Relaxed structures from a DFT study of CO adsorbed on Rh(111) precovered with 9.9 AlCl per nm²

They can include metastable forms and reference structures, such as a clean host or a free molecule. Learned potentials proposed many of the starting structures, and made any amorphous part.

A slab (Al10CCl10ORh64), relaxed in rev-vdW-DF2 with the first 32 atoms held:
86
Lattice="10.7803 0 0 -5.3901 9.336 0 0 0 27.5" pbc="T T F"
Rh 0 1.556 6
Rh 2.695 1.556 6
Rh 5.39 1.556 6
Rh 8.085 1.556 6
Rh -1.347 3.89 6
Rh 1.347 3.89 6
Rh 4.043 3.89 6
Rh 6.738 3.89 6
Rh -2.695 6.224 6
Rh 0 6.224 6
Rh 2.695 6.224 6
Rh 5.39 6.224 6
Rh -4.043 8.558 6
Rh -1.348 8.558 6
Rh 1.348 8.558 6
Rh 4.043 8.558 6
Rh 1.347 0.778 8.2
Rh 4.043 0.778 8.2
Rh 6.738 0.778 8.2
Rh 9.433 0.778 8.2
Rh 0 3.112 8.2
Rh 2.695 3.112 8.2
Rh 5.39 3.112 8.2
Rh 8.085 3.112 8.2
Rh -1.347 5.446 8.2
Rh 1.347 5.446 8.2
Rh 4.043 5.446 8.2
Rh 6.738 5.446 8.2
Rh -2.695 7.78 8.2
Rh 0 7.78 8.2
Rh 2.695 7.78 8.2
Rh 5.39 7.78 8.2
Rh -1.345 2.34 10.347
Rh 2.71 0 10.448
Rh 1.367 2.308 10.386
Rh 4.037 2.333 10.405
Rh 6.714 2.323 10.381
Rh -2.704 4.683 10.354
Rh 0.001 4.669 10.354
Rh 2.683 4.687 10.377
Rh 5.384 4.676 10.369
Rh -1.342 7.031 10.355
Rh 1.357 7.01 10.372
Rh 4.041 6.999 10.438
Rh 6.721 7.014 10.381
Rh -0.029 9.329 10.386
Rh 2.704 9.319 10.355
Rh 5.393 9.325 10.375
Rh 8.092 1.548 12.541
Rh 1.298 3.862 12.506
Rh -0.033 6.218 12.508
Rh -2.661 6.252 12.489
Rh 1.317 8.617 12.526
Rh -0.008 1.558 12.58
Rh -1.364 3.913 12.624
Rh 3.997 3.908 12.618
Rh 6.759 3.863 12.57
Rh -4.042 8.612 12.626
Rh 4.037 8.602 12.618
Rh 5.36 1.522 12.69
Rh 5.437 6.213 12.838
Rh 2.722 1.575 12.856
Rh 2.619 6.281 12.863
Rh -1.323 8.414 13.63
C 5.436 4.493 13.906
Al 6.86 0.873 14.516
Al 9.365 2.398 14.486
Al 2.148 4.626 14.545
Al -1.4 5.479 14.472
Al -3.671 7.156 14.506
Al 0.893 7.303 14.489
Al 1.223 0.884 14.587
Al 4.061 7.194 14.592
Al 4.272 2.511 14.717
O 5.417 4.04 15.101
Al -1.405 8.685 16.024
Cl 7.724 2.343 16.125
Cl 0.319 5.517 16.099
Cl -2.999 5.687 16.147
Cl 0.068 2.15 16.216
Cl 1.762 8.571 16.205
Cl 2.903 3.838 16.429
Cl -3.678 8.936 16.523
Cl 4.68 1.405 16.721
Cl 4.526 6.959 16.667
Cl -1.011 7.77 17.935

A slab (Al10CCl10ORh64), relaxed in rev-vdW-DF2 with the first 32 atoms held:
86
Lattice="10.7803 0 0 -5.3901 9.336 0 0 0 27.5" pbc="T T F"
Rh 0 1.556 6
Rh 2.695 1.556 6
Rh 5.39 1.556 6
Rh 8.085 1.556 6
Rh -1.347 3.89 6
Rh 1.347 3.89 6
Rh 4.043 3.89 6
Rh 6.738 3.89 6
Rh -2.695 6.224 6
Rh 0 6.224 6
Rh 2.695 6.224 6
Rh 5.39 6.224 6
Rh -4.043 8.558 6
Rh -1.348 8.558 6
Rh 1.348 8.558 6
Rh 4.043 8.558 6
Rh 1.347 0.778 8.2
Rh 4.043 0.778 8.2
Rh 6.738 0.778 8.2
Rh 9.433 0.778 8.2
Rh 0 3.112 8.2
Rh 2.695 3.112 8.2
Rh 5.39 3.112 8.2
Rh 8.085 3.112 8.2
Rh -1.347 5.446 8.2
Rh 1.347 5.446 8.2
Rh 4.043 5.446 8.2
Rh 6.738 5.446 8.2
Rh -2.695 7.78 8.2
Rh 0 7.78 8.2
Rh 2.695 7.78 8.2
Rh 5.39 7.78 8.2
Rh 0.002 0.011 10.4
Rh 2.693 0.011 10.4
Rh 5.391 0.001 10.361
Rh -1.339 2.336 10.383
Rh 1.35 2.33 10.402
Rh 4.025 2.333 10.383
Rh 6.74 2.332 10.36
Rh 0.018 4.661 10.383
Rh 2.69 4.671 10.386
Rh 5.384 4.656 10.369
Rh 8.083 4.664 10.386
Rh -4.055 7.024 10.357
Rh -1.349 7.005 10.368
Rh 1.353 6.984 10.371
Rh 4.033 7.007 10.372
Rh 2.714 9.328 10.384
Rh 1.33 8.558 12.522
Rh 5.403 1.562 12.59
Rh 8.055 1.575 12.581
Rh -1.347 3.923 12.595
Rh 1.335 3.905 12.631
Rh 4.03 3.883 12.568
Rh -2.732 6.243 12.646
Rh -0.044 6.219 12.61
Rh 5.41 6.203 12.583
Rh -1.333 8.543 12.566
Rh -4.036 8.57 12.612
Rh 4.034 8.557 12.646
Rh -0.05 1.583 12.745
Rh 6.721 3.901 12.676
Rh 2.674 6.24 12.745
Rh 2.723 1.512 12.821
C 6.654 5.504 14.012
Al 6.763 0.702 14.419
Al 4.185 6.947 14.51
Al 1.071 7.176 14.528
Al 10.603 0.05 14.598
Al 4.32 2.34 14.566
Al 1.279 2.401 14.555
Al 9.051 2.539 14.553
Al 2.615 4.7 14.589
Al -1.409 5.506 14.56
Al -2.454 8.842 14.666
O 6.623 5.537 15.224
Cl 4.226 4.004 16.118
Cl -1.552 7.132 16.131
Cl 1.231 5.603 16.229
Cl -4.146 8.712 16.214
Cl 4.011 0.91 16.308
Cl 9.274 0.984 16.275
Cl -1.895 4.031 16.266
Cl 1.288 8.746 16.254
Cl 1.231 2.579 16.697
Cl 4.105 7.043 16.655

A slab (Al10CCl10ORh64), relaxed in rev-vdW-DF2 with the first 32 atoms held:
86
Lattice="10.7803 0 0 -5.3901 9.336 0 0 0 27.5" pbc="T T F"
Rh 0 1.556 6
Rh 2.695 1.556 6
Rh 5.39 1.556 6
Rh 8.085 1.556 6
Rh -1.347 3.89 6
Rh 1.347 3.89 6
Rh 4.043 3.89 6
Rh 6.738 3.89 6
Rh -2.695 6.224 6
Rh 0 6.224 6
Rh 2.695 6.224 6
Rh 5.39 6.224 6
Rh -4.043 8.558 6
Rh -1.348 8.558 6
Rh 1.348 8.558 6
Rh 4.043 8.558 6
Rh 1.347 0.778 8.2
Rh 4.043 0.778 8.2
Rh 6.738 0.778 8.2
Rh 9.433 0.778 8.2
Rh 0 3.112 8.2
Rh 2.695 3.112 8.2
Rh 5.39 3.112 8.2
Rh 8.085 3.112 8.2
Rh -1.347 5.446 8.2
Rh 1.347 5.446 8.2
Rh 4.043 5.446 8.2
Rh 6.738 5.446 8.2
Rh -2.695 7.78 8.2
Rh 0 7.78 8.2
Rh 2.695 7.78 8.2
Rh 5.39 7.78 8.2
Rh 9.42 2.341 10.344
Rh 2.693 0.007 10.411
Rh 5.374 0.005 10.395
Rh 1.35 2.327 10.383
Rh 4.035 2.332 10.414
Rh 6.73 2.337 10.357
Rh -0.009 4.671 10.362
Rh 2.7 4.668 10.365
Rh 5.387 4.688 10.389
Rh 8.081 4.662 10.376
Rh -1.347 7.01 10.378
Rh 1.361 7.012 10.373
Rh 4.048 7.006 10.422
Rh 6.737 6.995 10.382
Rh 2.697 9.321 10.395
Rh 5.374 9.334 10.38
Rh -0.046 1.594 12.503
Rh 8.067 1.581 12.542
Rh -2.652 6.198 12.533
Rh 5.396 1.564 12.577
Rh 1.33 3.898 12.558
Rh 4.035 3.913 12.622
Rh 6.726 3.868 12.589
Rh 0.01 6.234 12.582
Rh 2.662 6.212 12.564
Rh -4.052 8.579 12.557
Rh 1.3 8.554 12.635
Rh -1.357 3.878 12.668
Rh -1.367 8.539 12.735
Rh 5.424 6.22 12.804
Rh 4.062 8.595 12.832
Rh 2.631 1.556 12.897
Al 7.917 0.134 14.504
Al 0.819 0.618 14.506
Al 8.069 3.108 14.53
Al 2.662 3.368 14.537
Al -0.004 4.686 14.511
Al -3.649 7.146 14.456
Al 4.23 0.917 14.584
Al 5.458 4.483 14.619
Al 3.797 6.906 14.57
Al -0.005 7.605 14.634
Cl 2.044 7.664 16.107
Cl 4.429 2.779 16.15
Cl 7.24 4.488 16.183
Cl -0.856 6.038 16.169
Cl 7.85 1.502 16.268
Cl 1.534 4.177 16.271
Cl 4.467 5.863 16.426
Cl -0.668 9.114 16.426
Cl 0.282 1.248 16.477
Cl -3.652 7.773 16.495
O 3.76 8.688 18.98
C 4.757 8.234 19.274

A slab (Al10Cl10Rh64), relaxed in rev-vdW-DF2 with the first 32 atoms held:
84
Lattice="10.7803 0 0 -5.3901 9.336 0 0 0 27.5" pbc="T T F"
Rh 0 1.556 6
Rh 2.695 1.556 6
Rh 5.39 1.556 6
Rh 8.085 1.556 6
Rh -1.347 3.89 6
Rh 1.347 3.89 6
Rh 4.043 3.89 6
Rh 6.738 3.89 6
Rh -2.695 6.224 6
Rh 0 6.224 6
Rh 2.695 6.224 6
Rh 5.39 6.224 6
Rh -4.043 8.558 6
Rh -1.348 8.558 6
Rh 1.348 8.558 6
Rh 4.043 8.558 6
Rh 1.347 0.778 8.2
Rh 4.043 0.778 8.2
Rh 6.738 0.778 8.2
Rh 9.433 0.778 8.2
Rh 0 3.112 8.2
Rh 2.695 3.112 8.2
Rh 5.39 3.112 8.2
Rh 8.085 3.112 8.2
Rh -1.347 5.446 8.2
Rh 1.347 5.446 8.2
Rh 4.043 5.446 8.2
Rh 6.738 5.446 8.2
Rh -2.695 7.78 8.2
Rh 0 7.78 8.2
Rh 2.695 7.78 8.2
Rh 5.39 7.78 8.2
Rh 6.717 7.033 10.339
Rh -0.004 0.015 10.403
Rh 2.686 0.013 10.416
Rh 5.384 0 10.361
Rh -1.341 2.336 10.396
Rh 1.35 2.33 10.403
Rh 4.02 2.334 10.388
Rh 6.741 2.334 10.373
Rh -2.684 4.664 10.38
Rh 0.02 4.661 10.389
Rh 2.689 4.672 10.387
Rh 5.381 4.655 10.356
Rh -1.343 7.01 10.362
Rh 1.35 6.981 10.37
Rh 4.037 7.001 10.383
Rh 2.709 9.323 10.382
Rh 5.446 6.184 12.522
Rh -2.749 6.264 12.505
Rh 1.324 8.55 12.514
Rh 5.39 1.565 12.594
Rh 8.05 1.56 12.605
Rh 1.339 3.918 12.616
Rh 4.059 3.904 12.579
Rh 6.724 3.915 12.555
Rh -0.059 6.22 12.618
Rh -4.057 8.539 12.628
Rh -1.341 8.545 12.592
Rh -0.056 1.58 12.703
Rh -1.352 3.934 12.659
Rh 4.031 8.557 12.66
Rh 2.695 1.526 12.83
Rh 2.685 6.245 12.757
Al 6.705 0.666 14.411
Al 1.185 2.455 14.537
Al -1.694 5.572 14.511
Al 4.317 6.908 14.474
Al 1.077 7.159 14.525
Al 10.438 0.157 14.627
Al 4.289 2.34 14.564
Al 8.773 2.688 14.59
Al 2.613 4.716 14.596
Al -2.506 8.925 14.659
Cl 4.302 4.045 16.092
Cl 7.909 4.184 16.089
Cl 1.238 5.642 16.238
Cl -1.63 7.106 16.154
Cl -4.201 8.844 16.197
Cl 4.009 0.924 16.327
Cl 9.225 1.249 16.332
Cl 1.316 8.76 16.261
Cl 4.162 7.087 16.621
Cl 1.233 2.673 16.68
